Relaxed surfaces of GeYbF6 (R-3)

Miller indices refer to the conventional cell with roughly a = 5.5 Å, c = 14.0 Å. A slab's termination, or an adsorbate's site, needn't be the most stable one. Unless it was free, the lattice is the bulk crystal's, which may come from another functional.

A (2-1-13) slab (60 F, 10 Ge and 10 Yb atoms), relaxed in r2SCAN with the first 32 atoms held:
80
Lattice="9.2571 0 0 -3.0857 10.9622 0 0 0 27.217" pbc="T T F"
Ge 3.086 4.178 11.511
Ge 1.543 9.659 11.511
F 2.969 2.538 12.286
F 1.426 8.019 12.286
F 6.494 2.364 12.597
F 1.749 4.788 12.581
F 4.951 7.845 12.597
F 0.206 10.269 12.581
Yb 1.543 0.786 12.678
Yb 0 6.267 12.678
F -0.206 2.265 12.774
F 4.306 4.69 12.758
F -1.749 7.746 12.774
F 2.763 10.171 12.758
F 7.831 4.516 13.069
F 6.288 9.997 13.069
Ge 7.714 2.875 13.845
Ge 6.171 8.356 13.845
F 7.597 1.235 14.62
F 6.054 6.716 14.62
F 1.866 1.061 14.931
F 6.377 3.485 14.915
F 0.323 6.542 14.931
F 4.834 8.967 14.915
Yb 4.629 4.964 15.011
Yb 3.086 10.446 15.011
F 4.423 0.962 15.108
F -0.323 3.387 15.092
F 2.88 6.444 15.108
F -1.866 8.868 15.092
F 3.203 3.213 15.403
F 1.66 8.694 15.403
F 6.619 9.245 7.074
Ge 4.872 10.261 7.146
F 0.669 8.183 7.476
F -0.203 0.736 7.845
F 6.443 3.955 8.133
F 6.549 0.527 8.281
F -1.386 6.226 8.256
F 3.589 2.301 8.375
Yb -0.996 8.763 8.419
F -0.757 10.903 8.426
F -0.255 3.876 8.624
F 4.64 9.071 8.636
Yb 1.454 1.9 8.737
Yb 5.551 2.076 9.289
Ge 7.59 4.804 9.273
F 6.123 5.71 9.973
F 6.821 8.366 10.093
F 7.228 3.383 10.323
F 1.912 3.676 10.27
Yb 4.826 7.609 10.288
F 0.327 9.101 10.335
F 1.091 0.975 10.619
F 4.449 3.573 10.553
F -0.635 5.569 10.601
F 2.92 8.968 10.583
F 4.766 0.31 10.708
F 3.273 5.833 10.772
Ge 3.088 1.568 16.228
Ge 1.527 7.06 16.237
F 1.335 5.375 16.865
F -0.183 10.858 16.88
F 7.457 4.938 17.128
F 4.908 5.273 17.128
F 0.113 7.689 17.144
F 5.99 10.413 17.06
F 3.255 10.77 17.111
F 1.679 2.19 17.172
F 4.24 2.071 17.393
F 2.698 7.51 17.413
Yb -0.023 3.638 17.45
Yb -1.632 9.216 17.484
F 7.965 1.89 17.644
F 6.492 7.302 17.585
Ge 6.267 5.64 18.424
Ge 7.412 0.349 18.621
F 6.093 1.253 19.346
F -0.168 4.205 19.335
F -1.562 9.403 19.439

A (2-1-13) slab (60 F, 10 Ge and 10 Yb atoms), relaxed in r2SCAN with the first 32 atoms held:
80
Lattice="9.2571 0 0 -3.0857 10.9622 0 0 0 27.217" pbc="T T F"
Ge 3.086 4.178 11.511
Ge 1.543 9.659 11.511
F 2.969 2.538 12.286
F 1.426 8.019 12.286
F 6.494 2.364 12.597
F 1.749 4.788 12.581
F 4.951 7.845 12.597
F 0.206 10.269 12.581
Yb 1.543 0.786 12.678
Yb 0 6.267 12.678
F -0.206 2.265 12.774
F 4.306 4.69 12.758
F -1.749 7.746 12.774
F 2.763 10.171 12.758
F 7.831 4.516 13.069
F 6.288 9.997 13.069
Ge 7.714 2.875 13.845
Ge 6.171 8.356 13.845
F 7.597 1.235 14.62
F 6.054 6.716 14.62
F 1.866 1.061 14.931
F 6.377 3.485 14.915
F 0.323 6.542 14.931
F 4.834 8.967 14.915
Yb 4.629 4.964 15.011
Yb 3.086 10.446 15.011
F 4.423 0.962 15.108
F -0.323 3.387 15.092
F 2.88 6.444 15.108
F -1.866 8.868 15.092
F 3.203 3.213 15.403
F 1.66 8.694 15.403
F 0.795 3.589 6.108
F 1.313 8.246 6.055
F -2.9 10.743 7.72
Yb 1.4 3.74 7.965
Yb 1.453 8.269 8.003
F 3.112 2.419 8.135
F 6.349 2.825 8.169
F 1.763 10.491 8.189
F 1.329 5.915 8.299
F -0.741 7.615 8.379
F 3.535 7.695 8.437
F 0.033 2.072 8.821
Ge -1.206 5.892 8.802
Yb 4.954 1.599 8.912
Ge 8.95 0.359 9.227
F 7.311 0.686 9.635
F 6.441 6.573 9.617
F 5.659 9.626 9.878
Yb 4.641 7.615 10.24
F 0.441 9.105 10.247
F 1.805 3.766 10.332
F 4.335 3.499 10.43
F 0.924 0.536 10.506
F -0.426 6.089 10.544
F 2.932 9.083 10.539
F 4.682 0.364 10.83
F 3.297 5.84 10.791
Ge 3.082 1.552 16.246
Ge 1.533 7.067 16.244
F 7.387 4.781 16.862
F 1.325 5.387 16.881
F -0.201 10.837 16.852
F 4.95 5.422 17.018
F 3.597 10.702 17.047
F -2.954 10.946 17.035
F 0.131 7.742 17.13
F 1.714 2.262 17.186
F 4.265 2.022 17.404
Yb -0.069 3.652 17.392
F 2.691 7.52 17.421
Yb -1.712 9.101 17.543
F 8.001 2.004 17.827
F 5.372 8.982 18.02
F 7.064 6.996 18.1
Ge 4.976 10.853 18.388
Ge 6.491 5.276 18.485
F -0.735 4.718 19.073
F -1.488 9.897 19.336

A (01-15) slab (60 F, 10 Ge and 10 Yb atoms), relaxed in r2SCAN with the first 30 atoms held:
80
Lattice="9.4632 0 0 -3.0185 10.2541 0 0 0 27.4398" pbc="T T F"
F 4.199 1.9 11.661
F -0.638 4.137 11.666
F 2.69 7.027 11.661
F -2.147 9.264 11.666
F 8.58 1.651 12.247
F 7.071 6.778 12.247
Ge 0.408 2.906 12.5
Ge -1.102 8.033 12.5
F 1.699 4.161 12.753
F 0.189 9.288 12.753
F 1.453 1.674 13.334
F 6.08 3.911 13.339
F -0.056 6.801 13.334
F 4.571 9.039 13.339
Yb 3.63 1.069 13.72
Yb 2.121 6.196 13.72
F 5.807 0.463 14.106
F -0.329 3.353 14.101
F 4.298 5.59 14.106
F -1.838 8.48 14.101
F 4.052 3.103 14.687
F 2.543 8.23 14.687
Ge 5.343 4.359 14.94
Ge 3.834 9.486 14.94
F 8.143 0.487 15.193
F 6.634 5.614 15.193
F 3.061 0.237 15.779
F 6.389 3.127 15.774
F 1.552 5.364 15.779
F 4.879 8.254 15.774
F -0.647 8.546 7.234
Ge -2.368 9.743 7.719
F 1.643 1.141 8.06
F 0.561 4.972 8.197
F 3.959 5.932 8.527
F 5.79 1.047 8.58
Yb -0.304 7.037 8.756
Yb 1.732 3.235 8.886
F -2.091 8.596 9.18
F 8.919 0.443 9.259
F 3.854 2.662 9.259
F 1.926 7.337 9.267
F 7.585 5.699 9.502
F 3.752 0.134 9.931
Ge 4.946 1.396 10.042
Ge 3.326 6.501 10.036
F 4.339 8.01 10.068
F 2.337 4.986 10.24
F 6.129 2.796 10.38
F 1.123 2.476 10.907
F 6.098 0.351 11.049
F 4.653 5.651 10.983
F -0.3 7.546 10.983
Yb 5.184 9.863 11.074
Yb 6.669 4.763 11.193
Yb 7.036 7.628 16.247
F 1.163 1.786 16.391
Yb 8.521 2.528 16.366
F 4.542 4.845 16.457
F -0.412 6.74 16.457
F 3.118 9.916 16.533
F -1.887 9.595 17.06
F 1.905 7.405 17.2
Ge 2.314 0.741 17.398
F -0.097 4.382 17.372
Ge 0.916 5.89 17.404
F 3.508 2.003 17.508
F 6.12 6.692 17.938
F 7.804 1.694 18.181
F 2.316 5.054 18.173
F 0.388 9.729 18.181
F 6.333 3.795 18.26
Yb 2.509 9.156 18.554
Yb 4.545 5.354 18.683
F 1.47 1.09 18.86
F 0.283 6.459 18.913
F 3.68 7.419 19.242
F 5.618 0.997 19.379
Ge 6.61 2.648 19.72
F 4.889 3.845 20.206
